Relaxed structures from a DFT study of these cases:
- a Si dangling bond (backed by two Ge and one Si) with added S near the interface of HfO2/SiO2 on Si0.75Ge0.25(001) strained to Si
- a Si dangling bond (backed by two Ge and one Si) near the interface of HfO2/SiO2 on Si0.75Ge0.25(001) strained to Si

They can include metastable forms and reference structures, such as a clean host or a free molecule. Learned potentials proposed many of the starting structures, and made any amorphous part.

A periodic cell (Ge22H3Hf33O130SSi100, charge -1), relaxed in HSE06:
289
Lattice="10.8885 0 0 0 10.8885 0 1.0626 -0.3853 38.1647" pbc="T T T"
O 2.842 2.724 0.18
O 8.324 8.051 0.192
Si 9.466 9.206 0.231
Si 4.041 3.823 0.274
Si 2.009 7.042 0.288
Si 1.61 1.685 0.381
Si 7.251 6.853 0.374
Si 4.092 9.368 0.352
Si 7.494 1.731 0.59
Si 9.133 3.504 0.76
Si 0.235 8.072 1.522
Ge 2.834 0.011 1.624
Ge 5.609 8.067 1.619
Si 5.66 2.73 1.68
Si 3.042 5.467 1.658
Si 8.512 10.855 1.703
Ge 0.083 2.614 1.897
Ge 8.222 5.327 1.911
Si 4.288 1.33 3.009
Ge 1.552 4.156 3.04
Si 9.797 6.744 3.015
Si 1.501 9.455 3.012
Ge 6.997 9.523 2.997
Si 4.322 6.744 3.135
Si 9.746 1.18 3.277
Si 6.84 4.019 3.264
Si 5.603 -0.031 4.409
Ge 2.922 2.693 4.415
Si 2.902 8.139 4.398
Ge 8.39 8.105 4.399
Si 8.326 2.643 4.49
Si 0.185 5.446 4.474
Si 0.25 10.746 4.548
Si 5.586 5.421 4.6
Si 1.573 1.31 5.845
Si 6.958 1.292 5.8
Si 9.719 4.038 5.821
Si 1.555 6.793 5.787
Si 9.722 9.445 5.843
Si 4.268 9.489 5.804
Si 4.218 4.05 5.867
Si 7.021 6.773 5.866
Ge 8.341 -0.056 7.188
Si 2.954 -0.011 7.2
Ge 5.595 2.654 7.186
Si 11.081 2.676 7.197
Ge 2.87 5.431 7.222
Si 8.392 5.415 7.207
Si 5.64 8.142 7.202
Ge 11.058 8.074 7.216
Si 4.274 1.315 8.627
Si 9.72 1.319 8.563
Si 1.512 4.049 8.596
Ge 6.982 4.063 8.573
Si 9.705 6.735 8.64
Si 4.3 6.77 8.581
Ge 1.554 9.514 8.572
Si 6.987 9.48 8.603
Si 11.021 -0.05 9.938
Si 2.93 2.743 9.933
Si 5.674 -0.022 9.968
Ge 8.343 2.649 9.983
Si 5.615 5.417 9.97
Si 11.072 5.391 9.993
Ge 2.949 8.13 9.987
Si 8.345 8.13 9.973
Si 1.534 1.345 11.157
Si 9.68 4.062 11.321
Si 6.965 6.778 11.31
Si 4.357 9.517 11.318
Si 6.983 1.295 11.427
Si 4.292 4.066 11.383
Si 1.545 6.759 11.352
Si 9.679 9.495 11.376
Ge 2.943 0.064 12.534
Ge 11.039 2.606 12.57
Ge 8.311 5.429 12.717
Si 2.966 5.495 12.722
Si 11.081 8.135 12.701
Si 8.323 -0.072 12.819
Si 5.643 2.687 12.786
Ge 5.668 8.146 12.767
Ge 1.549 4.031 13.893
Si 1.628 9.551 13.896
Si 4.272 1.289 14.099
Si 9.748 1.27 14.089
Si 9.724 6.807 14.089
Si 6.961 4.061 14.182
Si 4.222 6.874 14.204
Ge 7.019 9.476 14.363
Si 2.625 2.467 15.245
Si 10.899 5.169 15.236
Si 0.533 0.137 15.315
Si 8.688 2.926 15.333
Si 3.246 8.733 15.368
Si 5.042 10.374 15.411
Si 5.826 5.725 15.464
Si 8.241 7.792 15.638
O 1.551 1.341 15.736
O 9.795 4.059 15.783
O 7.056 6.708 15.895
H 0.776 5.775 16.343
O 3.042 3.274 16.584
O 8.157 2.163 16.672
O 11.188 10.216 16.721
H 5.285 -0.091 16.82
O 2.476 8.63 16.84
O 5.088 5.389 16.873
O 8.9 8.051 17.118
Si 1.277 9.342 17.699
O 6.468 3.549 18.026
Si 2.576 3.358 18.131
Si 7.845 2.709 18.165
O 1.058 3.964 18.236
O 10.029 5.894 18.154
Si 5.301 4.637 18.281
Si 9.786 7.48 18.364
O 11.222 8.221 18.375
O 9.216 3.46 18.634
O 2.658 1.88 18.742
O 3.817 4.191 18.788
Si 10.492 4.477 18.814
O 1.956 10.248 18.848
O 7.42 1.508 19.128
O 5.934 5.566 19.438
Si 2.05 0.741 19.699
O 9.007 7.745 19.779
O 11.435 1.251 20.049
O 6.642 10.08 20.131
Si 7.509 0.547 20.413
O 10.708 4.723 20.376
O 9.107 0.269 20.579
O 2.916 0.577 21.038
Si 6.375 5.204 20.96
Si 10.363 1.036 21.215
O 7.812 4.54 21.22
Si 9.193 8.001 21.375
Hf 5.978 8.815 21.478
O 5.265 4.185 21.586
O 6.379 6.682 21.638
O 10.365 8.955 21.737
O 7.063 1.209 21.802
O 3.231 5.777 21.817
O 10.013 2.425 22.041
Hf 9.694 4.469 21.994
O 4.125 8.242 21.96
O 9.308 6.586 22.21
O 7.854 8.581 22.188
O 2.854 3.161 22.323
O 1.541 7.717 22.305
Si 3.875 4.393 22.351
O 10.998 0.285 22.498
Si 3.007 7.215 22.509
O 5.381 10.29 22.741
Hf 3.143 1.053 22.954
O 11.268 4.819 23.289
Hf 0.687 9.255 23.283
O 2.581 9.97 23.434
Hf 7.574 6.671 23.476
Hf 6.572 0.867 23.701
O 4.897 1.974 23.732
O 1.571 1.832 23.856
O 3.825 4.633 23.998
O 6.457 5.047 23.952
Hf 10.425 1.555 24.124
O 8.396 2.009 24.149
O 8.844 4.895 24.081
O 3.354 7.25 24.178
O 5.869 7.656 24.155
Hf 1.83 3.848 24.325
Hf 4.427 9.23 24.298
O 11.461 7.858 24.81
Hf 10.421 6.068 24.866
O 8.733 7.49 24.901
O 10.634 10.623 24.89
Hf 5.035 5.954 25.13
O 6.198 10.187 25.062
O 3.698 0.365 25.194
Hf 7.482 3.643 25.152
O 11.005 3.085 25.398
O 1.373 5.514 25.588
O 6.572 1.709 25.684
Hf 4.535 2.226 25.868
O 2.709 3.032 26.034
O 5.574 4.042 26.055
Hf 2.15 7.341 26.169
O 3.707 8.803 26.182
O 6.696 6.306 26.436
O 9.777 6.043 26.722
O 3.754 6.059 26.653
O 8.58 9.827 26.654
Hf 6.794 -0.201 26.935
Hf 8.3 7.635 26.911
O 1.443 0.795 26.984
O 7.988 3.812 27.028
O 1.288 9.153 27.011
Hf 10.504 10.445 26.954
Hf 3.001 10.503 27.058
O 9.917 1.48 27.186
Hf 0.938 2.738 27.318
O 4.687 0.919 27.484
O 6.515 8.839 27.706
Hf 6.526 4.968 28.04
O 9.988 8.02 28.111
O 1.942 6.928 28.215
O 7.253 1.196 28.33
O 10.402 3.951 28.267
Hf 8.876 2.56 28.521
O 2.25 3.822 28.469
O 4.906 3.721 28.58
O 8.023 6.273 28.647
Hf 3.39 5.5 28.652
Hf 9.968 5.904 28.873
O 5.24 6.419 28.984
O 2.755 9.766 29.015
O 10.628 10.376 29.021
Hf 0.836 8.569 29.122
Hf 5.613 1.97 29.364
O 0.943 1.891 29.482
O 7.292 3.521 29.522
Hf 5.826 8.351 29.55
O 5.431 10.481 29.774
O 3.748 1.529 30.037
O 11.063 7.011 30.23
Hf 2.364 2.989 30.349
O 9.274 1.894 30.374
O 2.942 5.117 30.538
O 9.572 4.801 30.649
O 7.424 8.347 30.568
Hf 3.648 10.386 30.646
Hf 10.894 0.532 30.738
O 4.404 8.462 30.985
O 0.881 9.394 31.04
O 5.801 2.584 31.378
Hf 7.968 3.263 31.589
O 1.013 3.728 31.713
O 1.957 0.871 31.77
Si 10.485 4.518 31.966
O 7.04 4.972 32.167
Si 7.722 8.439 32.151
O 3.442 3.383 32.27
Hf 11.147 7.875 32.278
O 9.856 0.128 32.397
O 2.367 7.215 32.4
O 9.163 7.829 32.391
Hf 2.407 5.181 32.588
O 7.696 1.671 32.746
Si 4.811 2.639 32.669
O 11.19 5.807 32.676
O 7.484 9.934 32.678
O 9.531 3.59 32.827
O 3.275 9.843 32.777
O 6.477 7.601 32.881
O 4.286 1.135 33.019
Si 8.426 0.304 33.118
Si 2.794 0.461 33.124
O 4.724 5.953 33.099
Hf 4.064 7.926 33.053
Si 6.37 5.948 33.213
O 5.424 3.331 34.02
O 11.188 8.712 34.095
O 2.056 0.647 34.511
O 2.421 5.238 34.556
O 7.175 5.875 34.638
O 8.462 0.235 34.755
O 3.448 7.653 34.938
O 9.643 4.893 35.106
O 11.653 2.741 35.151
O 9.285 7.44 35.419
Si 8.534 6.009 35.525
Si 10.771 8.129 35.525
Si 2.066 1.838 35.615
O 3.594 2.419 35.554
Si 5.191 2.79 35.55
Si 2.489 6.491 35.564
O 6.374 1.67 35.691
Si 10.301 3.533 35.703
Si 7.968 1.311 35.835
O 9.021 2.554 35.834
O 11.881 7.02 35.906
O 5.44 3.76 36.85
O 10.781 9.172 36.813
O 2.949 5.912 37.02
O 1.923 1.157 37.087
O 8.013 5.829 37.071
O 8.116 0.69 37.32
H 5.8 9.58 37.32
S 11.172 4.297 37.466
O 3.998 7.936 38.054

A periodic cell (Ge22H3Hf33O130SSi100, net moment 1 μB), relaxed in HSE06:
289
Lattice="10.8885 0 0 0 10.8885 0 1.0626 -0.3853 38.1647" pbc="T T T"
O 2.847 2.765 0.107
O 8.248 8.217 0.119
Si 4.039 3.87 0.227
Si 9.468 9.283 0.204
Si 1.993 7.074 0.294
Si 4.068 9.4 0.292
Si 1.646 1.698 0.351
Si 9.282 3.113 0.418
Si 7.145 7.071 0.408
Si 7.431 1.713 0.489
Si 0.247 8.161 1.504
Ge 2.869 0.052 1.574
Si 5.67 2.775 1.589
Si 3.06 5.512 1.632
Si 8.518 0.03 1.66
Ge 5.548 8.21 1.665
Ge 8.326 5.61 1.801
Ge 0.133 2.6 1.861
Si 4.31 1.397 2.958
Si 7.033 4.034 3.042
Ge 1.545 4.218 2.988
Si 1.547 9.511 2.983
Ge 7.016 9.614 2.997
Si 4.346 6.775 3.118
Si 9.849 6.904 3.062
Si 9.779 1.202 3.24
Si 5.624 0.059 4.389
Si 8.398 2.69 4.424
Ge 2.936 2.755 4.361
Si 5.739 5.445 4.449
Si 0.215 5.517 4.45
Si 2.936 8.182 4.377
Ge 8.407 8.216 4.424
Si 0.297 10.792 4.52
Si 1.608 1.37 5.811
Si 7.001 1.376 5.758
Si 4.316 4.111 5.752
Si 9.753 4.096 5.784
Si 1.593 6.849 5.768
Si 7.055 6.818 5.827
Si 4.3 9.548 5.77
Si 9.771 9.527 5.846
Ge 5.631 2.719 7.144
Ge 2.958 5.481 7.146
Si 2.984 0.042 7.169
Ge 8.38 0.029 7.163
Si 0.231 2.735 7.162
Si 8.427 5.468 7.175
Ge 0.205 8.124 7.201
Si 5.672 8.191 7.162
Si 9.76 1.39 8.544
Si 1.579 4.106 8.534
Ge 7.014 4.121 8.544
Si 4.338 6.825 8.55
Ge 1.589 9.569 8.55
Si 4.313 1.368 8.586
Si 9.739 6.783 8.615
Si 7.028 9.534 8.558
Si 5.71 0.024 9.929
Si 11.053 0.005 9.914
Si 2.968 2.792 9.896
Si 11.124 5.436 9.947
Si 5.649 5.472 9.945
Si 8.378 8.183 9.941
Ge 8.373 2.709 9.961
Ge 2.981 8.177 9.961
Si 1.571 1.398 11.128
Si 9.725 4.116 11.288
Si 1.577 6.804 11.325
Si 7 6.832 11.284
Si 9.71 9.544 11.35
Si 4.394 9.564 11.289
Si 7.014 1.34 11.396
Si 4.324 4.114 11.353
Ge 2.976 0.109 12.504
Ge 11.07 2.652 12.545
Si 2.994 5.535 12.699
Ge 8.352 5.481 12.687
Ge 5.699 8.189 12.748
Si 11.108 8.177 12.675
Si 8.349 -0.028 12.794
Si 5.671 2.73 12.756
Ge 1.577 4.074 13.877
Si 1.659 9.593 13.864
Si 4.3 1.333 14.075
Si 9.777 1.314 14.062
Si 6.997 4.105 14.145
Si 9.754 6.853 14.077
Si 4.251 6.911 14.184
Ge 7.046 9.52 14.346
Si 2.647 2.5 15.226
Si 10.922 5.207 15.222
Si 0.556 0.171 15.285
Si 8.713 2.966 15.309
Si 3.269 8.769 15.343
Si 5.855 5.754 15.442
Si 5.064 10.415 15.389
Si 8.262 7.831 15.626
O 1.577 1.369 15.718
O 9.818 4.097 15.774
O 7.075 6.747 15.878
H 0.792 5.808 16.338
O 8.166 2.203 16.646
O 3.054 3.296 16.578
O 11.201 10.242 16.689
H 5.304 -0.047 16.797
O 2.486 8.654 16.814
O 5.136 5.392 16.86
O 8.906 8.073 17.12
Si 1.285 9.364 17.666
Si 7.859 2.712 18.149
Si 2.584 3.382 18.119
O 6.465 3.529 18.06
O 1.065 3.984 18.235
O 10.044 5.916 18.165
Si 5.314 4.641 18.269
Si 9.797 7.504 18.359
O 11.229 8.254 18.364
O 9.219 3.478 18.63
O 2.663 1.91 18.75
O 3.822 4.22 18.777
Si 10.498 4.491 18.805
O 1.964 10.269 18.822
O 7.475 1.488 19.105
O 5.942 5.564 19.443
Si 2.05 0.755 19.677
O 9.023 7.75 19.788
O 11.431 1.251 20.042
O 6.65 10.074 20.128
Si 7.518 0.544 20.402
O 10.702 4.716 20.379
O 9.108 0.247 20.616
O 2.908 0.577 21.026
Si 6.363 5.185 20.963
Si 10.375 1.023 21.215
O 7.801 4.53 21.25
Si 9.183 7.985 21.387
Hf 5.979 8.796 21.451
O 5.253 4.165 21.592
O 6.354 6.657 21.661
O 7.046 1.213 21.785
O 3.224 5.764 21.83
O 10.337 8.946 21.785
Hf 9.692 4.458 21.988
O 4.135 8.23 22.039
O 10.016 2.408 22.055
O 9.298 6.57 22.229
O 7.832 8.553 22.194
O 2.829 3.151 22.33
O 1.539 7.711 22.311
Si 3.863 4.374 22.354
O 11.034 0.279 22.495
Si 2.998 7.194 22.532
O 5.4 10.256 22.732
Hf 3.112 1.04 22.936
O 11.255 4.805 23.311
Hf 0.683 9.238 23.294
O 2.579 9.961 23.444
Hf 7.556 6.633 23.484
Hf 6.558 0.851 23.677
O 4.869 1.936 23.729
O 1.564 1.825 23.883
O 3.818 4.604 24.008
O 6.448 5.009 23.986
Hf 10.416 1.546 24.109
O 8.832 4.864 24.105
O 8.385 1.985 24.158
O 3.33 7.215 24.203
O 5.86 7.607 24.207
Hf 1.822 3.834 24.338
Hf 4.426 9.195 24.285
O 11.44 7.829 24.821
Hf 10.402 6.033 24.89
O 8.704 7.437 24.943
O 10.618 10.614 24.893
O 6.199 10.158 25.048
O 3.69 0.335 25.227
Hf 7.476 3.608 25.176
Hf 5.02 5.919 25.15
O 10.981 3.066 25.419
O 1.353 5.486 25.616
O 6.552 1.678 25.682
Hf 4.514 2.189 25.865
O 2.692 3.008 26.052
O 5.561 4.008 26.091
Hf 2.135 7.318 26.17
O 3.686 8.777 26.184
O 6.675 6.268 26.491
O 3.731 6.027 26.666
O 8.588 9.762 26.68
O 9.764 5.994 26.766
Hf 6.806 -0.245 26.909
Hf 8.278 7.577 26.942
Hf 10.506 10.427 26.948
O 1.434 0.772 27.015
O 1.258 9.12 27.032
O 7.961 3.751 27.071
Hf 2.997 10.471 27.07
O 9.905 1.454 27.203
Hf 0.912 2.709 27.32
O 4.669 0.899 27.505
O 6.477 8.826 27.716
Hf 6.487 4.915 28.058
O 1.921 6.901 28.226
O 9.951 7.927 28.182
O 7.235 1.137 28.339
O 10.36 3.91 28.366
Hf 8.847 2.493 28.542
O 2.215 3.784 28.476
O 4.884 3.679 28.629
Hf 3.355 5.465 28.65
O 8.003 6.166 28.707
Hf 9.934 5.852 28.905
O 5.193 6.398 29.003
O 2.745 9.719 29.033
O 10.599 10.323 29.026
Hf 11.696 8.505 29.137
Hf 5.57 1.876 29.362
O 0.894 1.865 29.517
Hf 5.735 8.338 29.543
O 7.274 3.462 29.571
O 5.376 10.489 29.809
O 3.703 1.508 30.054
O 11.041 6.926 30.27
O 9.238 1.857 30.426
Hf 2.33 2.97 30.359
O 2.869 5.104 30.531
O 7.35 8.209 30.518
Hf 10.866 0.478 30.741
Hf 3.578 10.371 30.684
O 9.518 4.623 30.941
O 0.871 9.348 31.044
O 4.381 8.487 31.05
O 5.831 2.486 31.403
Hf 7.903 3.233 31.561
O 1.919 0.841 31.758
O 1.051 3.678 31.826
Si 7.685 8.402 32.084
O 3.493 3.386 32.212
Si 10.565 4.466 32.151
O 7.058 4.91 32.273
O 9.141 7.838 32.347
Hf 11.131 7.847 32.3
O 9.853 0.088 32.433
O 2.369 7.209 32.416
O 7.439 9.948 32.456
Hf 2.499 5.183 32.614
Si 4.806 2.593 32.671
O 7.791 1.7 32.797
O 11.215 5.794 32.784
O 6.476 7.588 32.897
O 3.181 9.841 32.865
O 4.22 1.117 33.04
Si 8.383 0.236 33.076
O 4.703 5.951 33.087
Hf 4.03 7.954 33.111
Si 2.711 0.476 33.153
O 9.787 3.52 33.253
Si 6.349 5.942 33.256
O 5.402 3.303 34.01
O 11.154 8.699 34.091
O 1.881 0.809 34.46
O 2.434 5.193 34.575
O 8.224 0.034 34.694
O 7.122 5.878 34.687
Si 9.947 3.396 34.919
O 3.408 7.61 34.967
O 11.471 2.877 35.339
O 9.528 4.877 35.377
O 9.248 7.44 35.425
O 8.782 2.44 35.47
O 3.462 2.531 35.504
Si 5.087 2.778 35.536
Si 10.742 8.116 35.528
Si 1.937 1.943 35.628
Si 8.437 6.055 35.638
Si 2.44 6.445 35.592
Si 7.768 1.188 35.723
O 6.165 1.547 35.659
O 11.821 6.967 35.87
O 5.432 3.768 36.787
O 10.824 9.191 36.776
O 1.909 1.2 37.068
O 2.865 5.886 37.058
O 7.815 6.012 37.141
O 8.031 0.669 37.222
H 5.794 9.575 37.253
O 4.004 7.933 37.99
S 10.675 4.749 38.144

A periodic cell (Ge22H3Hf33O130SSi100, net moment 1 μB), relaxed in HSE06:
289
Lattice="10.8885 0 0 0 10.8885 0 1.0626 -0.3853 38.1647" pbc="T T T"
O 2.84 2.728 0.2
O 8.331 8.052 0.214
Si 9.469 9.212 0.215
Si 4.04 3.828 0.259
Si 2.008 7.04 0.27
Si 4.095 9.374 0.335
Si 1.6 1.699 0.364
Si 7.259 6.853 0.359
Si 7.489 1.731 0.569
Si 9.129 3.504 0.724
Si 0.24 8.079 1.518
Ge 2.832 0.015 1.628
Ge 5.613 8.076 1.627
Si 5.663 2.735 1.673
Si 3.042 5.47 1.656
Si 8.513 10.863 1.696
Ge 0.076 2.629 1.906
Ge 8.231 5.328 1.915
Si 4.29 1.336 2.996
Ge 1.556 4.163 3.031
Si 9.804 6.748 3.001
Si 1.501 9.458 3.009
Ge 7.004 9.53 2.99
Si 4.322 6.747 3.13
Si 9.741 1.186 3.275
Si 6.844 4.018 3.26
Si 5.604 -0.027 4.415
Ge 2.926 2.695 4.424
Si 2.903 8.144 4.402
Ge 8.394 8.108 4.407
Si 8.325 2.645 4.499
Si 0.182 5.447 4.483
Si 0.253 10.753 4.547
Si 5.59 5.428 4.597
Si 1.573 1.313 5.846
Si 6.958 1.294 5.803
Si 9.717 4.039 5.824
Si 1.557 6.795 5.785
Si 4.268 9.493 5.804
Si 9.728 9.451 5.842
Si 4.225 4.057 5.864
Si 7.021 6.776 5.866
Ge 8.341 -0.056 7.197
Si 2.955 -0.009 7.207
Ge 5.597 2.657 7.196
Si 11.083 2.679 7.204
Ge 2.872 5.434 7.23
Si 8.392 5.419 7.214
Si 5.642 8.146 7.208
Ge 11.061 8.078 7.226
Si 4.273 1.317 8.631
Si 9.722 1.322 8.565
Si 1.514 4.05 8.6
Ge 6.985 4.066 8.578
Si 9.705 6.738 8.644
Si 4.302 6.774 8.583
Ge 1.557 9.516 8.576
Si 6.988 9.48 8.608
Si 11.022 -0.048 9.947
Si 2.931 2.745 9.942
Si 5.675 -0.019 9.975
Ge 8.344 2.65 9.994
Si 5.616 5.42 9.981
Si 11.073 5.393 9.999
Ge 2.951 8.132 9.998
Si 8.346 8.131 9.982
Si 1.536 1.346 11.162
Si 9.682 4.065 11.326
Si 6.968 6.78 11.317
Si 4.36 9.517 11.323
Si 6.983 1.295 11.434
Si 4.293 4.067 11.39
Si 1.545 6.761 11.357
Si 9.68 9.496 11.382
Ge 2.944 0.064 12.544
Ge 11.04 2.606 12.581
Ge 8.311 5.428 12.731
Si 2.967 5.497 12.729
Si 11.082 8.136 12.708
Si 8.322 -0.072 12.827
Si 5.645 2.689 12.795
Ge 5.672 8.148 12.779
Ge 1.549 4.035 13.897
Si 1.628 9.55 13.9
Si 4.273 1.29 14.106
Si 9.748 1.269 14.094
Si 9.726 6.808 14.096
Si 6.961 4.06 14.192
Si 4.221 6.877 14.209
Ge 7.021 9.478 14.373
Si 10.902 5.171 15.248
Si 0.532 0.134 15.323
Si 2.624 2.47 15.255
Si 8.689 2.922 15.345
Si 3.245 8.735 15.377
Si 5.043 10.377 15.422
Si 5.822 5.726 15.475
Si 8.244 7.792 15.65
O 1.55 1.341 15.729
O 9.797 4.058 15.777
O 7.056 6.709 15.886
H 0.783 5.777 16.35
O 3.039 3.28 16.586
O 8.161 2.154 16.676
O 11.189 10.21 16.721
H 5.291 -0.086 16.827
O 2.473 8.627 16.841
O 5.08 5.399 16.878
O 8.902 8.05 17.121
Si 1.276 9.339 17.709
O 6.471 3.558 17.999
Si 2.574 3.358 18.139
O 10.029 5.891 18.145
Si 7.842 2.71 18.171
O 1.057 3.965 18.233
Si 5.303 4.637 18.285
Si 9.785 7.475 18.374
O 11.222 8.216 18.375
O 9.216 3.46 18.628
O 2.657 1.875 18.734
O 3.819 4.188 18.788
Si 10.491 4.477 18.819
O 1.959 10.248 18.846
O 7.402 1.518 19.133
O 5.94 5.562 19.437
Si 2.053 0.742 19.703
O 9.003 7.738 19.78
O 11.438 1.251 20.046
O 6.641 10.08 20.126
Si 7.507 0.546 20.414
O 10.707 4.728 20.376
O 9.107 0.275 20.56
O 2.921 0.577 21.036
Si 6.378 5.204 20.964
Si 10.361 1.037 21.21
O 7.815 4.537 21.215
Si 9.192 8.001 21.378
Hf 5.978 8.817 21.48
O 5.266 4.184 21.584
O 6.382 6.683 21.637
O 10.368 8.954 21.725
O 7.068 1.203 21.805
O 3.233 5.775 21.814
O 10.012 2.426 22.035
Hf 9.693 4.469 21.999
O 4.126 8.24 21.957
O 9.307 6.587 22.212
O 7.855 8.584 22.189
O 2.856 3.159 22.32
Si 3.877 4.391 22.35
O 1.541 7.717 22.3
O 10.992 0.283 22.493
Si 3.007 7.213 22.506
O 5.378 10.292 22.741
Hf 3.146 1.052 22.956
O 11.269 4.82 23.287
Hf 0.687 9.252 23.277
O 2.58 9.969 23.431
Hf 7.573 6.672 23.479
Hf 6.572 0.865 23.704
O 4.899 1.975 23.735
O 1.57 1.831 23.852
O 3.826 4.631 23.997
O 6.458 5.046 23.951
Hf 10.424 1.554 24.119
O 8.396 2.01 24.148
O 8.844 4.893 24.079
O 3.353 7.249 24.176
O 5.868 7.656 24.154
Hf 1.831 3.847 24.322
Hf 4.426 9.228 24.297
O 11.461 7.855 24.805
Hf 10.421 6.065 24.866
O 8.734 7.489 24.903
O 10.633 10.623 24.887
Hf 5.034 5.952 25.128
O 6.197 10.184 25.062
O 3.697 0.365 25.192
Hf 7.482 3.641 25.152
O 11.004 3.085 25.395
O 1.373 5.512 25.588
O 6.572 1.707 25.687
Hf 4.535 2.226 25.868
O 2.708 3.031 26.032
O 5.574 4.041 26.057
Hf 2.148 7.34 26.165
O 3.705 8.801 26.18
O 6.696 6.303 26.435
O 9.775 6.038 26.723
O 3.752 6.058 26.652
O 8.581 9.824 26.655
Hf 6.795 -0.205 26.934
Hf 8.299 7.631 26.91
Hf 10.504 10.447 26.948
O 1.442 0.796 26.984
O 7.987 3.808 27.03
O 1.284 9.152 27.008
Hf 3 10.503 27.053
O 9.917 1.481 27.185
Hf 0.935 2.738 27.31
O 4.684 0.919 27.486
O 6.516 8.833 27.704
Hf 6.524 4.965 28.038
O 9.986 8.011 28.115
O 1.936 6.924 28.213
O 7.252 1.191 28.332
O 10.401 3.947 28.271
Hf 8.874 2.557 28.52
O 2.249 3.817 28.468
O 4.905 3.716 28.58
Hf 3.385 5.499 28.645
O 8.021 6.267 28.649
Hf 9.964 5.9 28.871
O 5.236 6.415 28.983
O 2.752 9.76 29.009
O 10.625 10.372 29.019
Hf 0.834 8.566 29.115
Hf 5.614 1.968 29.359
O 0.942 1.886 29.486
O 7.291 3.516 29.525
Hf 5.827 8.343 29.543
O 5.427 10.468 29.767
O 3.752 1.524 30.045
O 11.059 7.01 30.235
Hf 2.364 2.984 30.344
O 9.27 1.889 30.379
O 2.938 5.118 30.536
O 7.425 8.34 30.566
Hf 3.645 10.378 30.636
Hf 10.892 0.528 30.733
O 9.569 4.792 30.657
O 4.403 8.454 30.985
O 0.885 9.391 31.036
O 5.81 2.575 31.381
Hf 7.973 3.258 31.588
O 1.017 3.725 31.715
O 1.957 0.869 31.774
Si 10.487 4.512 31.969
Si 7.72 8.438 32.146
O 7.044 4.967 32.177
O 3.446 3.384 32.268
Hf 11.144 7.87 32.261
O 9.857 0.121 32.399
O 2.364 7.215 32.4
O 9.16 7.83 32.403
Hf 2.407 5.18 32.575
Si 4.812 2.638 32.663
O 11.19 5.804 32.678
O 7.478 9.935 32.671
O 7.702 1.674 32.766
O 9.538 3.585 32.84
O 3.284 9.843 32.779
O 6.474 7.601 32.879
O 4.287 1.142 33.043
Hf 4.065 7.926 33.04
Si 8.426 0.298 33.111
Si 2.798 0.459 33.121
O 4.721 5.95 33.099
Si 6.365 5.949 33.208
O 5.424 3.336 34.018
O 11.196 8.707 34.091
O 2.06 0.641 34.514
O 2.411 5.234 34.555
O 7.166 5.882 34.643
O 8.458 0.219 34.755
O 3.449 7.654 34.94
O 11.649 2.741 35.137
O 9.639 4.9 35.1
O 9.285 7.444 35.432
Si 5.187 2.79 35.537
Si 8.529 6.017 35.511
Si 2.488 6.492 35.549
Si 10.776 8.128 35.514
Si 2.064 1.841 35.598
O 3.59 2.425 35.569
O 6.366 1.668 35.697
Si 10.289 3.527 35.662
Si 7.96 1.305 35.816
O 9.013 2.55 35.828
O 11.883 7.024 35.925
O 5.438 3.76 36.845
O 10.779 9.178 36.807
O 2.95 5.908 37.013
O 1.909 1.175 37.084
O 8.018 5.828 37.069
O 8.11 0.686 37.31
H 5.8 9.585 37.304
S 11.166 4.29 37.444
O 4.005 7.934 38.062
